Relaxed structures: amorphous W63Cu37

A learned potential made each cell by melting and quenching, and DFT then relaxed it at 0 K.

A cell of the glass, with its volume free (Cu36W62), relaxed in r2SCAN:
98
Lattice="11.2943 0 0 0 11.2943 0 0 0 11.2943" pbc="T T T"
Cu 9.957 2.06 0.087
Cu 7.914 0.009 0.416
W 5.338 10.715 0.628
W 2.808 3.529 0.978
W 9.557 6.256 1.166
W 7.259 8.717 1.231
W 2.843 9.223 1.232
W 4.983 6.533 1.329
W 5.348 2.017 1.473
Cu 3.057 0.636 1.596
Cu 7.849 2.455 1.551
Cu 0.7 5.257 1.647
Cu 0.339 8.162 1.733
Cu 7.201 4.841 2.043
W 0.65 10.886 1.988
Cu 9.385 10.143 2.096
W 0.86 2.366 2.183
Cu 9.715 1.147 2.331
W 9.882 3.868 2.276
W 2.613 6.861 2.52
Cu 4.78 4.394 2.645
Cu 7.263 0.47 2.737
W 4.962 8.777 2.687
Cu 9.35 8.035 2.957
Cu 6.963 6.964 3.183
Cu 3.382 2.34 3.272
W 4.771 0.019 3.414
Cu 2.156 4.453 3.388
Cu 5.862 2.488 3.859
W 7.215 9.473 3.942
W 0.239 6.886 4.045
W 2.19 0.061 4.132
W 9.045 5.767 4.199
Cu 11.031 1.413 4.306
W 8.432 2.621 4.287
Cu 0.008 9.627 4.28
W 4.535 6.661 4.467
W 2.608 8.656 4.495
W 11.008 4.12 4.641
W 6.732 4.776 4.615
W 9.106 11.082 4.663
Cu 4.148 4.068 4.949
W 6.749 0.63 5.361
W 1.776 2.754 5.37
Cu 9.272 8.264 5.361
W 1.896 5.74 5.588
W 4.947 9.767 5.555
W 3.979 1.374 5.661
W 6.568 7.711 5.825
Cu 6.067 2.972 6.253
W 0.831 0.479 6.466
W 9.081 3.777 6.5
W 1.018 8.404 6.594
Cu 8.038 5.928 6.728
W 10.647 6.284 6.653
Cu 10.294 9.962 6.686
W 9.63 1.221 6.804
Cu 5.563 5.289 6.872
W 3.656 7.296 6.961
W 7.574 10.008 6.977
W 2.887 10.194 7.09
W 3.194 4.249 7.261
W 0.302 3.635 7.485
W 5.031 0.557 7.753
Cu 7.355 1.826 7.836
W 8.954 8.048 8.009
W 5.087 9.133 8.238
W 2.528 1.43 8.285
W 1.342 5.899 8.493
W 6.631 7.12 8.469
W 5.105 3.122 8.63
Cu 7.237 4.577 8.84
Cu 1.083 10.425 8.811
W 11.238 1.519 9.036
Cu 9.248 3.087 9.009
Cu 11.239 8.116 8.952
Cu 9.998 10.232 8.985
W 9.681 5.749 9.149
W 4.454 5.948 9.302
W 2.549 8.144 9.315
Cu 8.674 0.714 9.477
Cu 6.272 0.062 9.703
W 2.551 3.722 9.717
W 7.521 9.315 9.829
Cu 3.374 10.532 9.908
W 6.856 2.336 10.46
W 4.05 1.601 10.592
W 0.101 4.058 10.662
W 4.864 8.358 10.824
Cu 0.259 6.764 10.887
Cu 0.838 9.426 10.941
W 1.406 1.007 11.038
W 7.096 6.493 10.955
W 9.537 8.513 11.121
W 5.362 4.301 11.2
W 8.578 4.304 11.172
W 2.674 6.1 11.216
Cu 10.324 11.029 11.23

A cell of the glass, with its volume free (Cu38W64), relaxed in r2SCAN:
102
Lattice="11.4315 0 0 0 11.4315 0 0 0 11.4315" pbc="T T T"
W 8.092 0.93 0.006
W 6.894 9.963 0.004
W 10.719 1.417 0.332
W 1.65 6.618 0.435
W 6.564 2.992 0.926
Cu 4.478 9.731 0.894
Cu 4.08 7.361 1.048
Cu 9.935 10.158 1.016
W 8.357 5.623 1.058
W 0.127 4.185 1.171
Cu 5.504 5.297 1.349
Cu 0.829 10.721 1.255
Cu 3.824 2.018 1.422
W 2.863 4.484 1.389
Cu 5.578 0.345 1.504
W 10.489 7.13 1.666
Cu 7.666 8.298 1.946
W 9.338 2.835 1.99
Cu 1.406 1.597 2.125
Cu 7.931 10.759 2.274
Cu 2.925 10.96 2.433
W 1.975 8.434 2.473
W 10.24 0.488 2.918
Cu 1.134 5.87 2.911
Cu 6.181 6.814 3.039
W 7.069 1.665 3.115
W 4.54 8.821 3.18
Cu 9.616 9.242 3.193
W 7.583 4.364 3.315
W 4.86 3.734 3.409
W 3.605 6.219 3.37
Cu 6.023 10.746 3.633
W 10.282 4.892 3.725
W 4.305 1.226 3.829
Cu 11.359 2.584 3.826
Cu 0.524 10.09 3.81
W 2.289 3.515 3.865
W 8.671 6.828 3.964
Cu 11.342 7.607 4.07
W 1.731 0.905 4.631
Cu 9.05 2.422 4.551
Cu 8.356 11.321 4.667
W 7.26 8.922 4.835
W 2.289 7.755 5.02
W 3.766 10.338 5.214
W 6.372 5.665 5.33
Cu 1.023 5.428 5.363
W 6.299 3.005 5.506
W 4.869 7.742 5.515
W 10.656 0.46 5.726
W 3.863 4.94 5.75
W 10.069 9.143 5.697
W 6.076 0.393 5.989
W 8.76 4.621 5.969
Cu 10.364 6.602 6.02
W 3.769 2.051 6.225
Cu 1.355 10.127 6.165
W 10.839 3.049 6.456
W 7.916 7.382 6.796
W 8.23 1.847 6.905
W 1.873 3.698 7.117
Cu 0.694 8 7.052
W 5.856 9.472 7.163
W 8.55 10.401 7.182
W 1.183 1.061 7.406
Cu 3.359 8.834 7.427
W 2.661 6.368 7.535
Cu 6.872 4.4 7.725
Cu 11.118 10.351 7.938
Cu 5.619 2.14 8.015
W 0 5.431 7.971
W 4.113 11.416 8.003
W 5.428 6.725 8.122
Cu 9.3 3.851 8.389
W 4.311 4.327 8.426
W 10.018 8.052 8.508
W 9.899 1.187 8.754
W 6.977 0.035 8.852
Cu 1.905 9.722 9.024
W 2.911 2.072 9.088
W 7.384 8.706 9.138
W 8.353 6.113 9.229
Cu 7.492 2.54 9.405
W 0.149 3.054 9.424
Cu 1.083 7.371 9.368
Cu 3.393 7.625 9.756
W 4.772 9.694 9.768
W 1.943 4.792 9.896
W 0.745 0.328 9.974
W 9.446 10.401 9.991
W 6.448 4.773 10.306
W 5.416 1.126 10.529
Cu 4.162 5.738 10.745
W 10.761 5.932 10.663
Cu 4.235 3.386 10.881
W 9.171 3.59 10.925
W 3.152 0.156 10.995
Cu 0.025 8.861 10.95
W 6.312 7.296 11.108
W 8.992 8.045 11.174
Cu 1.802 2.489 11.396
Cu 2.365 9.14 11.387

A cell of the glass, with its volume free (Cu36W62), relaxed in r2SCAN:
98
Lattice="11.2962 0 0 0 11.2962 0 0 0 11.2962" pbc="T T T"
Cu 10.282 1.879 0.105
Cu 10.196 10.749 0.18
W 8.923 8.497 0.545
W 6.307 4.717 0.565
W 1.15 0.215 0.765
W 3.929 3.526 0.796
W 8.778 5.693 1.027
W 3.091 7.718 1.184
Cu 4.839 9.589 1.223
Cu 6.235 0.225 1.328
W 3.692 0.923 1.33
W 1.371 2.658 1.442
W 6.148 7.25 1.442
W 8.071 2.202 1.526
W 2.005 5.248 1.455
W 11.146 6.889 1.64
Cu 8.458 10.642 1.752
W 10.344 3.845 2.115
Cu 2.598 9.977 2.275
Cu 11.291 9.621 2.398
W 10.282 1.028 2.588
W 5.676 2.582 2.64
W 4.439 5.606 2.707
W 8.462 7.564 2.935
Cu 6.65 9.484 2.895
W 7.403 4.783 3.025
W 1.509 0.71 3.453
W 1.978 7.733 3.516
W 4.634 0.045 3.579
W 7.413 0.634 3.704
W 3.235 3.077 3.752
W 1.164 5.31 3.901
W 9.768 5.401 4.013
W 4.443 8.471 4.005
Cu 10.791 7.753 4.092
W 9.24 9.921 4.176
W 8.638 2.812 4.329
W 0.351 2.83 4.414
W 6.414 6.796 4.482
Cu 5.604 4.23 4.705
Cu 2.67 10.192 4.76
Cu 0.43 9.724 4.884
Cu 5.406 1.835 5.221
W 10.241 0.76 5.33
W 3.63 5.995 5.251
Cu 8.892 7.385 5.502
W 7.051 9.268 5.527
W 2.812 1.318 5.729
Cu 8.024 5.095 5.969
Cu 1.857 4.114 6.136
W 0.931 6.721 6.104
W 4.85 10.648 6.109
W 7.547 0.583 6.247
Cu 10.643 4.46 6.223
Cu 4.164 3.621 6.519
Cu 5.135 7.766 6.522
W 2.745 8.513 6.536
Cu 9.109 2.764 6.81
Cu 6.671 3.237 6.764
W 9.718 9.541 6.805
Cu 1.037 10.903 6.825
Cu 5.708 5.494 6.896
Cu 0.43 2.132 7.087
Cu 10.039 6.991 7.524
W 7.594 7.86 7.765
W 4.963 1.41 7.899
W 3.101 6.026 7.915
Cu 2.532 2.684 7.993
W 9.828 0.481 8.108
Cu 9.133 4.941 8.221
W 0.8 8.257 8.326
Cu 5.027 9.252 8.304
W 7.269 10.403 8.307
Cu 3.079 10.728 8.283
W 0.557 5.169 8.354
W 7.509 1.942 8.771
Cu 10.216 2.952 8.89
Cu 6.946 4.855 8.868
Cu 5.447 6.923 8.883
W 4.69 3.958 9.195
Cu 3.249 8.249 9.407
W 9.563 9.169 9.404
W 0.66 10.694 9.354
Cu 0.77 1.978 9.844
W 2.306 4.094 10.123
W 10.143 6.678 10.094
W 3.214 1.502 10.155
W 5.192 11.146 10.154
Cu 7.455 6.64 10.324
W 1.529 6.627 10.417
W 6.641 9.022 10.493
W 8.054 0.353 10.629
W 8.48 3.642 10.587
W 5.95 2.193 10.927
W 4.235 6.05 10.887
Cu 2.972 10.097 10.917
W 11.102 4.436 10.962
W 0.6 8.862 11.248

A cell of the glass, with its volume free (Cu38W64), relaxed in r2SCAN:
102
Lattice="11.4446 0 0 0 11.4446 0 0 0 11.4446" pbc="T T T"
W 4.518 5.341 0.148
W 6.87 4.026 0.303
Cu 5.1 8.169 0.419
W 2.959 3.052 0.489
Cu 1.937 5.52 0.664
W 0.769 8.155 0.666
W 10.813 5.972 0.911
Cu 1.783 0.68 1.195
W 8.213 6.281 1.228
Cu 8.802 10.884 1.184
Cu 6.421 10.608 1.28
Cu 4.133 0.325 1.373
W 10.631 1.359 1.41
W 9.34 3.786 1.403
Cu 2.814 9.752 1.526
Cu 3.194 7.365 1.847
W 9.672 8.413 1.923
W 0.139 10.258 2.025
W 0.701 3.585 2.066
Cu 6.958 8.376 2.116
W 7.62 1.681 2.194
W 5.237 3.127 2.189
W 5.608 6.182 2.271
W 3.27 4.871 2.788
Cu 4.935 9.429 2.783
Cu 7.428 4.446 2.989
W 3.058 2.053 3.076
W 0.988 6.282 3.089
W 5.574 0.418 3.493
Cu 0.651 1.202 3.503
Cu 1.533 8.696 3.472
W 10.064 5.411 3.61
W 9.798 11.327 3.65
W 9.786 2.672 3.744
Cu 8.049 7.011 3.844
W 7.58 9.975 3.94
Cu 3.699 8.038 4.231
W 3.085 10.862 4.175
Cu 6.343 2.755 4.5
W 10.34 8.431 4.471
W 1.063 3.762 4.557
Cu 5.988 7.909 4.622
W 5.372 5.352 4.736
Cu 7.822 0.977 4.846
W 3.88 3.33 5.213
W 0.54 10.47 5.163
Cu 7.844 4.437 5.306
W 2.851 5.931 5.319
W 2.075 1.468 5.625
W 0.342 6.293 5.799
Cu 4.793 0.882 5.878
W 10.916 1.515 5.948
W 10.299 4.08 6.047
Cu 9.105 6.476 6.026
W 2.061 8.629 6.215
W 9.466 10.712 6.168
W 7.801 8.706 6.342
W 5.036 9.816 6.292
Cu 8.488 2.281 6.693
Cu 6.647 6.324 6.742
Cu 4.491 7.377 6.751
W 5.903 2.884 7.074
W 1.514 4.066 7.139
W 10.732 8.264 7.146
W 2.734 11 7.211
W 7.14 11.366 7.183
W 4.109 4.889 7.524
Cu 8.346 4.559 7.643
W 3.418 2.19 7.812
Cu 0.923 1.485 8.016
Cu 2.045 6.668 7.961
W 10.655 5.726 8.193
W 0.256 10.489 8.188
W 9.636 0.666 8.543
Cu 8.189 6.948 8.532
W 10.402 3.168 8.635
W 5.139 0.348 8.667
W 6.171 8.957 8.715
W 3.532 9.164 8.652
W 8.943 9.501 8.684
W 6.292 4.929 8.977
W 7.426 2.4 9.101
Cu 4.567 6.856 9.237
Cu 0.892 8.374 9.373
Cu 1.871 2.939 9.611
Cu 2.79 5.075 9.724
W 4.709 3.099 9.899
Cu 0.768 6.142 10.137
W 7.473 11.096 10.136
W 8.903 4.863 10.223
Cu 3.145 0.861 10.351
W 9.961 7.581 10.378
W 0.285 1.075 10.507
Cu 6.602 6.668 10.674
Cu 1.922 10.205 10.674
Cu 2.911 7.658 10.791
W 10.556 10.199 10.827
Cu 4.757 10.335 10.798
W 8.939 1.81 11.012
W 11.405 3.658 11.032
W 7.819 8.757 11.219
W 5.952 1.377 11.375

A cell of the glass, with its volume free (Cu36W62), relaxed in r2SCAN:
98
Lattice="11.2831 0 0 0 11.2831 0 0 0 11.2831" pbc="T T T"
W 9.333 7.758 0.419
W 7.208 4.395 0.62
W 5.044 7.014 0.58
W 6.885 8.935 0.632
Cu 6.1 0.32 0.721
Cu 3.377 0.822 0.744
Cu 0.161 3.233 0.835
Cu 0.385 6.094 0.838
W 2.398 7.879 0.857
W 8.93 10.624 1.017
W 0.295 0.565 1.104
Cu 9.238 2.055 1.296
Cu 9.645 4.744 1.387
W 4.398 9.721 1.394
W 2.951 5.102 1.527
W 11.24 9.009 1.528
W 4.719 2.917 1.602
Cu 2.103 2.457 1.958
Cu 7.781 6.396 1.999
Cu 7.037 1.986 2.21
W 5.445 5.186 2.773
W 1.964 10.47 2.779
Cu 1.388 7.221 3.006
Cu 3.75 7.391 2.995
W 6.143 7.973 3.04
W 0.84 4.657 3.142
W 6.822 10.727 3.086
W 10.287 0.027 3.236
W 10.146 6.562 3.155
W 8.629 8.716 3.156
W 4.175 0.986 3.301
Cu 8.088 4.037 3.276
W 10.439 2.809 3.389
Cu 3.304 3.552 3.702
W 1.443 1.634 4.227
W 4.514 9.62 4.209
Cu 8.144 1.384 4.275
W 11.127 8.805 4.263
W 5.847 2.866 4.424
Cu 2.95 5.738 4.458
W 7.477 6.034 4.829
W 9.998 4.814 5.342
W 9.049 10.395 5.303
W 5.941 0.31 5.446
W 0.688 6.531 5.441
W 2.327 8.653 5.395
W 4.939 7.08 5.512
W 6.91 8.875 5.499
W 0.609 10.851 5.629
W 10.294 1.794 5.745
W 1.174 3.821 5.697
W 3.174 11.243 5.707
W 3.731 2.58 5.99
W 8.07 3.29 6.026
W 9.281 7.506 5.994
W 5.791 4.778 6.621
Cu 3.256 5.168 6.744
Cu 8.022 0.752 6.91
Cu 6.057 2.248 7.227
W 11.165 8.858 7.225
W 1.583 1.529 7.323
W 4.367 8.977 7.285
Cu 6.956 7.27 7.459
W 8.573 5.282 7.734
W 2.312 7.337 7.702
Cu 8.612 9.705 7.674
Cu 6.379 10.382 7.732
Cu 4.348 0.644 7.848
W 10.503 0.319 7.876
W 10.705 3.332 7.885
W 11.27 5.97 7.87
W 1.927 10.161 8.227
Cu 1.918 3.994 8.276
Cu 8.512 2.346 8.495
Cu 4.207 3.433 8.492
W 4.882 6.32 8.665
W 9.249 7.697 8.883
Cu 6.641 0.935 9.109
W 6.765 4.026 9.138
Cu 6.171 8.587 9.367
Cu 2.744 1.103 9.599
Cu 0.439 1.768 9.907
W 3.574 8.43 9.92
Cu 7.898 10.273 9.918
W 0.596 7.793 10.042
W 10.645 9.991 10.031
Cu 0.416 4.367 10.067
W 2.535 5.9 10.093
W 4.644 10.687 10.097
Cu 9.464 0.958 10.296
Cu 9.836 5.675 10.273
W 7.272 6.426 10.276
Cu 4.942 2.018 10.369
Cu 9.437 3.37 10.468
W 2.586 3.259 10.877
W 4.896 4.597 10.879
Cu 7.389 2.031 11.008
W 1.896 10.293 10.984

A cell of the glass, with its volume free (Cu38W64), relaxed in r2SCAN:
102
Lattice="11.4469 0 0 0 11.4469 0 0 0 11.4469" pbc="T T T"
W 7.877 10.16 0.023
W 2.104 1.982 0.223
W 6.315 4.998 0.44
Cu 6.002 0.291 0.619
Cu 10.931 3.26 0.609
W 6.843 7.823 0.641
W 4.29 7.2 0.765
W 10.748 10.034 0.786
W 2.03 9.111 1.118
Cu 9.718 1.141 1.184
W 3.538 11.242 1.224
Cu 7.338 2.068 1.32
W 4.603 2.54 1.27
Cu 1.858 4.15 1.411
W 8.69 6.094 1.351
Cu 11.309 7.499 1.527
W 0.928 0.186 1.894
Cu 5.377 9.619 1.988
Cu 9.043 8.787 2.127
Cu 9.125 3.697 2.194
Cu 11.151 5.093 2.169
W 4.149 4.97 2.342
Cu 2.267 6.795 2.447
Cu 6.362 6.243 2.725
W 7.652 10.942 2.684
W 2.626 1.779 3.086
W 11.389 2.461 3.079
W 5.391 0.924 3.179
W 6.415 3.686 3.171
Cu 4.489 7.771 3.349
Cu 9.764 7.017 3.501
Cu 7.042 8.342 3.502
W 10.097 11.282 3.488
W 0.351 9.221 3.6
Cu 1.848 4.504 3.722
W 3.123 10.361 3.671
W 8.365 1.946 3.751
Cu 0.495 6.501 3.886
Cu 8.258 5.17 4.051
W 4.181 3.257 4.436
Cu 9.024 9.217 4.555
W 0.947 0.267 4.699
Cu 2.367 7.689 4.659
W 5.823 10.356 4.663
W 10.711 4.402 4.86
Cu 3.772 5.769 4.917
Cu 6.171 6.635 5.122
W 6.139 1.833 5.557
W 10.431 1.798 5.599
W 1.631 2.692 5.551
W 8.143 0.118 5.685
Cu 4.47 8.389 5.71
W 8.806 6.929 5.823
W 3.533 0.715 5.924
W 2.144 9.758 6
W 8.349 3.337 6.086
Cu 5.987 4.435 6.086
W 11.424 7.701 6.058
W 1.347 5.375 6.194
W 10.484 10.255 6.366
W 7.18 8.839 6.479
Cu 3.655 3.782 6.857
Cu 4.58 6.239 7.147
Cu 2.537 7.488 7.173
W 5.668 10.925 7.265
W 9.861 5.321 7.411
W 0.786 0.408 7.545
W 0.223 3.41 7.699
W 7.059 6.45 7.74
Cu 7.3 1.587 7.928
W 9.806 1.471 8.085
W 4.85 1.918 8.082
Cu 4.778 8.586 8.076
W 0.82 9.181 8.186
W 8.255 10.623 8.169
W 9.557 8.067 8.322
Cu 3.221 10.733 8.321
Cu 7.895 3.798 8.628
Cu 5.474 4.397 8.614
W 2.322 2.079 8.723
W 2.75 5.247 8.688
W 0.443 6.453 8.732
W 7.046 8.697 9.406
Cu 10.087 3.919 9.637
W 10.425 10.496 9.615
Cu 6.394 0.006 9.67
W 2.81 8.071 9.728
W 5.278 6.656 9.898
W 8.133 5.984 10.061
W 11.318 1.464 10.219
W 1.157 3.991 10.219
W 4.105 0.869 10.347
Cu 8.524 1.139 10.405
W 6.217 2.542 10.433
W 1.659 10.814 10.384
Cu 0.42 8.341 10.621
W 4.756 9.578 10.769
W 3.908 4.21 10.895
W 9.416 8.021 11.058
Cu 10.781 5.735 11.172
Cu 8.517 3.609 11.295
W 1.956 6.347 11.413
